Relaxed structures from a DFT study of these cases:
- an O vacancy with added Cl near the interface of amorphous Al2O3 on bixbyite In2O3(001)
- an O vacancy near the interface of amorphous Al2O3 on bixbyite In2O3(001)

They can include metastable forms and reference structures, such as a clean host or a free molecule. Learned potentials proposed many of the starting structures, and made any amorphous part.

A periodic cell (Al44ClIn48O137, charge +1), relaxed in r2SCAN:
230
Lattice="10.1571 0 0 0 10.1571 0 0 0 26.5713" pbc="T T T"
O 9.589 3.229 0.009
O 6.492 4.032 0.118
O 1.965 4.52 0.28
O 3.874 9.471 0.346
In 2.674 7.774 0.957
In 7.868 2.69 1.124
In 0.084 4.958 1.098
In 7.595 7.752 1.145
In 0.205 9.83 1.064
In 2.701 2.787 1.239
In 5.285 0.571 1.251
In 5.35 5.431 1.27
O 9.311 1.239 2.092
O 1.197 6.443 2.143
O 6.303 9.096 2.135
O 4.198 4.032 2.229
O 4.002 6.794 2.336
O 1.714 9.175 2.41
O 3.658 1.339 2.544
O 8.73 4.133 2.489
O 6.788 6.341 2.53
O 9.068 8.659 2.468
O 6.499 1.741 2.626
O 1.363 3.638 2.683
In 7.822 0.121 3.322
In 2.651 5.25 3.315
In 9.968 2.677 3.681
In 0.475 7.767 3.65
In 5.51 7.766 3.669
In 4.913 2.68 3.763
In 2.654 0.16 3.989
In 7.787 5.229 4.063
O 1.341 1.709 4.83
O 6.435 3.686 4.827
O 9.099 6.817 4.803
O 3.995 8.732 4.758
O 8.735 1.274 4.867
O 3.65 4.147 4.903
O 1.725 6.362 4.883
O 6.782 9.199 4.855
O 6.311 6.447 5.236
O 1.241 9.117 5.209
O 4.089 1.342 5.277
O 9.202 4.036 5.263
In 0.145 0.502 6.217
In 2.676 2.715 6.215
In 7.771 2.701 6.223
In 5.211 4.91 6.231
In 0.151 5.594 6.216
In 2.663 7.787 6.212
In 7.744 7.787 6.203
In 5.22 9.973 6.202
O 6.33 1.369 7.176
O 1.261 4.058 7.202
O 4.094 6.453 7.196
O 9.173 9.128 7.173
O 3.632 9.218 7.547
O 1.709 1.292 7.58
O 9.107 1.733 7.642
O 6.791 4.134 7.552
O 8.723 6.371 7.55
O 1.33 6.83 7.65
O 6.402 8.758 7.627
O 4.015 3.675 7.666
In 7.745 0.172 8.39
In 2.678 5.256 8.415
In 0.495 2.71 8.749
In 4.85 7.812 8.749
In 9.936 7.799 8.745
In 5.566 2.716 8.752
In 2.67 0.184 9.099
In 7.759 5.257 9.077
O 6.401 6.835 9.838
O 6.783 1.292 9.932
O 4.011 1.759 9.919
O 9.117 3.683 9.851
O 1.305 8.78 9.884
O 8.71 9.227 9.938
O 1.718 4.143 9.975
O 3.615 6.397 9.961
O 6.364 4.07 10.3
O 9.179 6.454 10.327
O 4.069 9.174 10.329
O 1.252 1.382 10.362
In 7.789 2.708 11.245
In 5.191 0.575 11.304
In 2.682 2.706 11.33
In 0.153 4.908 11.26
In 5.231 5.606 11.251
In 2.64 7.838 11.275
In 7.719 7.805 11.261
In 0.104 10.01 11.298
O 4.129 4.057 12.184
O 6.277 9.17 12.197
O 1.2 6.46 12.346
O 9.175 1.379 12.353
O 6.428 1.849 12.642
O 8.78 4.117 12.596
O 6.771 6.378 12.616
O 1.379 3.686 12.747
O 3.988 6.894 12.652
O 9.063 8.777 12.662
O 1.664 9.21 12.679
O 3.646 1.35 12.85
In 7.664 0.153 13.44
In 2.706 5.305 13.381
In 0.365 7.772 13.823
In 5.439 7.835 13.785
In 4.937 2.795 13.862
In 10.005 2.766 13.876
In 7.94 5.294 14.078
In 2.592 0.109 14.25
O 3.972 4.468 14.81
O 6.88 8.944 14.842
O 8.923 6.952 14.937
O 1.149 1.512 15.039
O 4.135 9.063 15.01
O 8.732 1.257 15.12
O 6.747 3.657 15.087
O 5.858 1.268 15.212
O 2.071 6.369 15.23
O 9.409 4.209 15.34
O 6.321 6.306 15.326
O 1.027 8.986 15.459
Al 7.29 2.074 15.771
Al 7.546 7.68 15.804
Al 0.074 0.366 15.991
Al 4.823 0.149 16.094
O 3.418 1.229 16.23
Al 6.103 4.828 16.282
Al 3.119 5.021 16.279
O 1.7 3.93 16.398
Al 1.683 7.434 16.633
Al 2.019 2.16 16.739
Al 0.143 4.819 16.726
O 4.708 4.154 17.127
Cl 8.78 9.32 17.112
O 7.525 4.931 17.446
O 0.263 6.521 17.38
O 0.711 1.145 17.505
O 7.345 2.086 17.54
O 6.93 7.535 17.453
O 2.947 6.219 17.599
O 5.542 9.88 17.638
O 1.583 8.623 17.986
O 9.84 3.925 18.288
Al 8.081 3.481 18.389
O 2.546 2.817 18.458
Al 7.639 6.356 18.515
Al 4.267 3.235 18.562
Al 6.586 0.783 18.706
Al 5.835 8.278 18.692
Al 0.245 7.716 18.94
Al 0.792 0.65 19.236
O 4.149 7.945 19.155
Al 1.145 3.549 19.349
O 5.102 1.848 19.404
Al 3.318 6.17 19.38
Al 2.664 8.776 19.371
O 6.274 6.595 19.575
O 8.973 6.81 19.604
O 6.854 9.384 19.638
O 2.528 0.322 19.739
O 7.02 3.847 19.725
O 4.375 4.603 19.667
O 9.897 9.409 19.734
O 7.795 1.393 20.033
O 0.335 2.145 20.132
O 1.725 7.379 20.107
O 1.922 4.906 20.177
Al 6.087 5.171 20.576
Al 8.308 9.755 20.686
Al 3.951 1.045 20.779
Al 6.513 2.486 20.904
O 3.878 6.296 21.212
Al 3.693 4.274 21.426
Al 8.595 6.709 21.392
Al 9.263 2.221 21.525
O 3.106 2.503 21.497
Al 1.724 6.169 21.649
O 5.538 1.193 21.744
O 5.45 3.948 21.785
O 7.35 5.578 21.8
O 7.92 8.314 21.835
O 3.709 9.49 21.762
O 9.18 0.505 22.033
O 10.112 6.073 22.05
O 7.751 2.876 22.115
Al 3.954 7.742 22.244
O 0.144 3.362 22.448
O 2.462 4.667 22.687
Al 1.817 2.855 22.809
O 2.325 7.44 22.844
O 1.491 0.983 22.949
Al 6.973 4.175 23.123
Al 2.919 10.155 23.206
Al 0.007 0.078 23.425
Al 10.008 4.899 23.436
Al 6.954 8.265 23.369
Al 5.74 1.162 23.491
O 5.231 7.681 23.458
O 0.087 8.577 23.98
O 6.898 9.99 23.995
O 4.109 0.913 24.116
O 6.174 2.705 24.173
O 8.468 4.62 24.195
O 6.143 5.342 24.193
O 7.953 7.325 24.447
O 1.597 3.192 24.585
O 0.85 5.892 24.595
Al 1.734 7.718 24.555
O 2.486 9.361 24.667
O 9.486 1.058 24.797
Al 4.842 6.314 24.901
Al 2.323 4.893 25.172
O 4.1 4.567 25.288
Al 7.505 5.742 25.292
Al 7.927 0.34 25.389
O 3.141 6.803 25.414
Al 9.446 7.744 25.408
Al 0.457 2.26 25.586
Al 5.275 3.268 25.577
Al 3.23 0.478 25.756
O 6.016 6.722 26.293
O 0.882 8.072 26.335
O 8.605 9.128 26.311
O 4.225 2.008 26.43
O 1.598 1.185 26.522
O 6.943 1.168 26.523
O 8.793 6.324 26.566

A periodic cell (Al44ClIn48O137, charge +1), relaxed in HSE06:
230
Lattice="10.1571 0 0 0 10.1571 0 0 0 26.5713" pbc="T T T"
O 9.572 3.228 0.024
O 6.443 3.99 0.174
O 1.948 4.495 0.277
O 3.862 9.484 0.367
In 2.673 7.785 0.972
In 7.859 2.683 1.137
In 0.084 4.946 1.111
In 0.202 9.837 1.084
In 7.606 7.753 1.16
In 5.284 0.569 1.26
In 2.706 2.788 1.253
In 5.358 5.432 1.29
O 9.306 1.238 2.108
O 6.307 9.092 2.14
O 4.187 4.044 2.247
O 1.192 6.435 2.152
O 4.002 6.796 2.338
O 1.707 9.177 2.423
O 8.729 4.13 2.499
O 6.792 6.346 2.539
O 9.069 8.665 2.483
O 3.658 1.344 2.557
O 6.49 1.728 2.639
O 1.364 3.636 2.692
In 7.82 0.125 3.333
In 2.646 5.249 3.324
In 9.97 2.677 3.69
In 0.476 7.765 3.657
In 5.513 7.771 3.675
In 4.911 2.684 3.77
In 2.657 0.162 3.998
In 7.79 5.229 4.071
O 1.343 1.707 4.84
O 6.435 3.689 4.831
O 9.102 6.813 4.81
O 4.001 8.736 4.763
O 8.74 1.278 4.872
O 3.653 4.146 4.913
O 1.725 6.366 4.886
O 6.783 9.197 4.861
O 6.315 6.448 5.238
O 1.248 9.118 5.213
O 4.092 1.344 5.283
O 9.202 4.04 5.268
In 0.149 0.504 6.221
In 2.681 2.716 6.222
In 7.774 2.704 6.226
In 5.213 4.913 6.234
In 0.154 5.595 6.221
In 2.667 7.789 6.214
In 7.747 7.788 6.207
In 5.223 9.976 6.207
O 6.337 1.371 7.178
O 1.268 4.062 7.206
O 4.094 6.455 7.199
O 9.174 9.132 7.173
O 3.637 9.217 7.549
O 1.711 1.296 7.585
O 9.112 1.735 7.64
O 6.793 4.136 7.553
O 8.728 6.377 7.554
O 1.331 6.83 7.647
O 6.403 8.764 7.626
O 4.021 3.681 7.669
In 7.749 0.177 8.389
In 2.681 5.261 8.416
In 0.498 2.715 8.749
In 4.853 7.814 8.747
In 9.941 7.802 8.743
In 5.572 2.722 8.752
In 2.675 0.187 9.099
In 7.765 5.259 9.076
O 6.403 6.836 9.835
O 6.789 1.303 9.927
O 4.018 1.76 9.92
O 9.122 3.688 9.852
O 1.309 8.785 9.883
O 8.717 9.229 9.929
O 1.716 4.15 9.972
O 3.621 6.405 9.957
O 6.372 4.077 10.295
O 9.183 6.455 10.322
O 4.07 9.18 10.324
O 1.261 1.387 10.357
In 7.792 2.715 11.243
In 5.236 5.61 11.245
In 7.723 7.808 11.25
In 5.198 0.58 11.295
In 2.688 2.716 11.323
In 0.158 4.913 11.26
In 2.646 7.844 11.273
In 0.109 10.018 11.287
O 4.131 4.067 12.177
O 6.288 9.181 12.183
O 9.176 1.384 12.347
O 1.208 6.463 12.354
O 6.431 1.849 12.635
O 8.786 4.122 12.594
O 6.774 6.384 12.606
O 3.993 6.897 12.648
O 9.066 8.788 12.641
O 1.381 3.692 12.738
O 1.665 9.216 12.668
O 3.651 1.358 12.841
In 7.672 0.156 13.43
In 2.716 5.306 13.38
In 0.355 7.787 13.803
In 5.451 7.845 13.764
In 4.939 2.788 13.854
In 10.013 2.768 13.869
In 7.941 5.291 14.073
In 2.598 0.11 14.238
O 3.961 4.437 14.805
O 6.893 8.936 14.821
O 8.922 6.95 14.909
O 1.146 1.499 15.024
O 4.154 9.082 14.977
O 8.732 1.251 15.112
O 6.754 3.656 15.088
O 5.86 1.278 15.212
O 2.095 6.345 15.238
O 9.417 4.204 15.329
O 6.331 6.296 15.318
O 1.032 8.972 15.439
Al 7.296 2.072 15.771
Al 7.549 7.672 15.79
Al 0.083 0.353 15.981
Al 4.827 0.152 16.084
O 3.413 1.218 16.213
Al 6.11 4.824 16.281
Al 3.118 5.009 16.276
O 1.699 3.915 16.402
Al 1.682 7.403 16.632
Al 2.024 2.148 16.736
Al 0.144 4.802 16.722
O 4.711 4.157 17.126
Cl 8.793 9.302 17.095
O 0.258 6.505 17.369
O 6.932 7.533 17.443
O 0.721 1.129 17.495
O 7.351 2.083 17.542
O 7.525 4.93 17.45
O 2.941 6.203 17.601
O 5.542 9.884 17.632
O 1.582 8.605 17.972
O 9.838 3.915 18.283
Al 8.079 3.481 18.389
O 2.552 2.807 18.454
Al 7.64 6.36 18.511
Al 4.269 3.24 18.564
Al 6.583 0.787 18.708
Al 5.838 8.28 18.684
Al 0.245 7.713 18.93
O 4.152 7.94 19.145
Al 0.795 0.644 19.228
Al 1.148 3.54 19.34
O 5.1 1.85 19.406
Al 3.306 6.165 19.379
Al 2.663 8.764 19.355
O 6.28 6.595 19.573
O 8.975 6.81 19.599
O 6.859 9.386 19.627
O 2.528 0.306 19.737
O 7.023 3.841 19.727
O 4.378 4.609 19.666
O 9.897 9.407 19.721
O 7.791 1.392 20.044
O 0.331 2.138 20.119
O 1.723 7.375 20.096
O 1.926 4.9 20.164
Al 6.093 5.168 20.572
Al 8.313 9.752 20.679
Al 3.942 1.046 20.784
Al 6.504 2.489 20.909
O 3.853 6.301 21.21
Al 3.685 4.273 21.415
Al 8.598 6.707 21.388
Al 9.251 2.216 21.512
O 3.097 2.503 21.493
Al 1.734 6.17 21.646
O 5.525 1.201 21.75
O 5.445 3.956 21.782
O 7.353 5.577 21.797
O 7.92 8.314 21.83
O 3.706 9.498 21.776
O 9.19 0.501 22.027
O 10.119 6.075 22.045
O 7.742 2.871 22.12
Al 3.947 7.746 22.248
O 0.134 3.362 22.425
O 2.45 4.662 22.671
Al 1.803 2.859 22.799
O 2.324 7.441 22.849
O 1.493 0.991 22.967
Al 6.981 4.18 23.128
Al 2.923 0.007 23.219
Al 0.007 0.09 23.433
Al 10.03 4.898 23.431
O 5.236 7.676 23.45
Al 6.95 8.279 23.363
Al 5.735 1.175 23.497
O 0.098 8.594 23.996
O 6.894 10.001 23.997
O 4.109 0.923 24.129
O 6.171 2.713 24.185
O 8.481 4.647 24.187
O 6.155 5.344 24.206
O 7.958 7.363 24.45
O 1.556 3.217 24.571
O 0.862 5.904 24.593
Al 1.742 7.72 24.562
O 2.501 9.36 24.674
O 9.478 1.066 24.802
Al 4.844 6.303 24.913
Al 2.316 4.898 25.182
O 4.092 4.564 25.273
Al 7.524 5.787 25.269
Al 7.923 0.342 25.395
O 3.146 6.801 25.432
Al 9.456 7.769 25.421
Al 0.446 2.273 25.593
Al 5.263 3.265 25.589
Al 3.224 0.483 25.768
O 6.023 6.705 26.301
O 8.612 9.141 26.329
O 4.213 2.006 26.443
O 0.89 8.086 26.35
O 1.589 1.196 26.526
O 6.942 1.157 26.539
O 8.796 6.342 26.564

A periodic cell (Al44In48O138), relaxed in r2SCAN:
230
Lattice="10.1571 0 0 0 10.1571 0 0 0 26.5713" pbc="T T T"
O 9.586 3.228 0
O 6.483 4.025 0.123
O 1.961 4.522 0.266
O 3.872 9.471 0.347
In 2.669 7.773 0.954
In 7.868 2.69 1.123
In 0.084 4.957 1.093
In 7.595 7.752 1.143
In 0.204 9.832 1.065
In 2.7 2.792 1.236
In 5.282 0.573 1.253
In 5.347 5.433 1.265
O 9.31 1.242 2.093
O 1.194 6.443 2.143
O 6.303 9.097 2.133
O 4.195 4.037 2.23
O 4.001 6.797 2.331
O 1.713 9.177 2.411
O 3.655 1.343 2.545
O 8.729 4.136 2.487
O 6.787 6.342 2.527
O 9.068 8.66 2.467
O 6.496 1.743 2.626
O 1.36 3.642 2.677
In 7.822 0.124 3.329
In 2.65 5.252 3.322
In 9.968 2.681 3.689
In 0.476 7.77 3.657
In 5.512 7.768 3.675
In 4.911 2.684 3.77
In 2.654 0.164 3.996
In 7.787 5.233 4.069
O 1.343 1.715 4.834
O 6.436 3.688 4.83
O 9.099 6.821 4.805
O 3.995 8.734 4.757
O 8.735 1.28 4.87
O 3.651 4.149 4.908
O 1.725 6.368 4.884
O 6.783 9.2 4.855
O 6.312 6.449 5.239
O 1.242 9.122 5.21
O 4.09 1.344 5.279
O 9.204 4.042 5.265
In 0.148 0.509 6.232
In 2.678 2.718 6.234
In 7.771 2.708 6.239
In 5.213 4.912 6.249
In 0.151 5.599 6.232
In 2.665 7.79 6.224
In 7.748 7.792 6.218
In 5.222 9.978 6.215
O 6.33 1.377 7.184
O 1.263 4.063 7.21
O 4.093 6.455 7.202
O 9.176 9.134 7.178
O 3.634 9.222 7.545
O 1.712 1.296 7.584
O 9.111 1.744 7.647
O 6.794 4.142 7.563
O 8.725 6.375 7.556
O 6.403 8.764 7.628
O 4.019 3.678 7.676
O 1.331 6.833 7.652
In 7.745 0.184 8.413
In 2.678 5.26 8.447
In 0.494 2.721 8.774
In 5.567 2.724 8.787
In 4.855 7.812 8.763
In 9.944 7.802 8.77
In 2.675 0.186 9.113
In 7.762 5.268 9.102
O 6.41 6.848 9.845
O 6.786 1.306 9.947
O 4.01 1.756 9.933
O 9.11 3.689 9.872
O 1.324 8.779 9.889
O 8.718 9.232 9.937
O 1.706 4.149 9.991
O 3.628 6.405 9.972
O 6.363 4.09 10.312
O 9.185 6.458 10.336
O 4.084 9.175 10.322
O 1.254 1.385 10.355
In 5.19 0.561 11.336
In 7.781 2.74 11.292
In 0.128 4.902 11.313
In 5.249 5.632 11.297
In 2.675 7.846 11.309
In 7.718 7.822 11.286
In 0.114 10.022 11.308
In 2.674 2.702 11.356
O 4.131 4.06 12.17
O 6.283 9.166 12.231
O 9.173 1.397 12.343
O 1.221 6.459 12.341
O 6.414 1.849 12.647
O 6.808 6.397 12.623
O 8.743 4.156 12.661
O 4.023 6.9 12.692
O 9.085 8.792 12.652
O 1.677 9.221 12.663
O 1.347 3.67 12.756
O 3.631 1.331 12.852
In 7.672 0.166 13.442
In 2.718 5.293 13.377
In 0.381 7.771 13.806
In 4.929 2.772 13.874
In 9.972 2.764 13.934
In 5.517 7.765 13.941
In 7.898 5.376 14.187
In 2.58 0.087 14.283
O 3.822 4.285 14.805
O 6.952 8.989 14.884
O 8.942 7.034 14.962
O 4.154 9.045 15.024
O 8.697 1.279 15.107
O 1.092 1.446 15.084
O 6.744 3.619 15.111
O 5.809 1.269 15.229
O 2.094 6.3 15.239
O 6.1 6.178 15.272
O 9.405 4.263 15.354
O 1.145 8.917 15.434
Al 7.261 2.041 15.781
Al 8.022 8.195 15.997
Al 4.802 0.136 16.103
Al 0.003 0.237 16.091
O 3.378 1.179 16.273
Al 6.073 4.787 16.288
Al 3.09 4.974 16.274
O 1.659 3.898 16.454
Al 1.701 7.437 16.589
Al 1.964 2.114 16.732
Al 0.139 4.83 16.743
O 9.057 9.293 16.813
O 4.675 4.107 17.117
O 7.509 4.918 17.428
O 0.259 6.538 17.362
O 7.086 7.629 17.391
O 0.668 1.133 17.535
O 7.35 2.058 17.554
O 2.944 6.193 17.592
O 5.56 9.877 17.627
O 1.602 8.625 17.955
O 9.819 3.945 18.313
Al 8.069 3.482 18.371
Al 7.686 6.381 18.419
O 2.526 2.78 18.482
Al 4.239 3.205 18.554
Al 5.88 8.272 18.617
Al 6.591 0.775 18.704
Al 0.222 7.761 18.86
O 4.177 7.95 19.117
Al 0.777 0.645 19.236
Al 1.135 3.543 19.343
Al 2.679 8.768 19.328
O 5.091 1.83 19.405
Al 3.333 6.177 19.352
O 6.285 6.567 19.453
O 4.37 4.591 19.648
O 8.982 6.819 19.57
O 6.862 9.373 19.617
O 7.008 3.821 19.713
O 9.86 9.409 19.675
O 2.514 0.3 19.755
O 7.788 1.381 20.056
O 0.329 2.143 20.143
O 1.734 7.382 20.078
O 1.926 4.893 20.186
Al 6.08 5.172 20.511
Al 8.305 9.751 20.658
Al 3.942 1.039 20.77
Al 6.503 2.485 20.898
O 3.904 6.303 21.186
Al 8.59 6.713 21.34
Al 3.686 4.28 21.407
Al 9.249 2.216 21.513
O 3.106 2.501 21.5
Al 1.711 6.181 21.609
O 5.529 1.198 21.747
O 5.448 3.96 21.768
O 7.33 5.597 21.754
O 7.919 8.314 21.819
O 3.722 9.494 21.771
O 9.188 0.494 22.02
O 10.101 6.079 22.027
O 7.743 2.882 22.112
Al 3.955 7.744 22.225
O 0.136 3.359 22.451
O 2.464 4.675 22.686
Al 1.815 2.859 22.797
O 2.325 7.435 22.823
O 1.495 0.983 22.955
Al 6.955 4.195 23.089
Al 2.926 0.002 23.205
Al 6.953 8.27 23.349
Al 0.009 0.079 23.414
Al 10 4.909 23.411
Al 5.738 1.169 23.488
O 5.228 7.687 23.451
O 0.091 8.578 23.976
O 6.898 9.994 23.988
O 4.113 0.913 24.126
O 6.167 2.714 24.169
O 8.458 4.64 24.169
O 6.138 5.354 24.178
O 7.949 7.343 24.443
Al 1.735 7.714 24.535
O 1.605 3.186 24.58
O 0.844 5.894 24.582
O 2.491 9.355 24.662
O 9.486 1.056 24.79
Al 4.838 6.321 24.89
Al 2.321 4.89 25.152
O 4.101 4.57 25.29
Al 7.505 5.757 25.269
Al 7.926 0.34 25.382
O 3.136 6.802 25.401
Al 9.448 7.748 25.402
Al 0.457 2.26 25.575
Al 5.272 3.267 25.575
Al 3.229 0.475 25.754
O 6.013 6.722 26.286
O 0.881 8.073 26.333
O 8.607 9.132 26.309
O 4.223 2.008 26.434
O 1.596 1.184 26.518
O 6.944 1.166 26.522
O 8.79 6.326 26.555
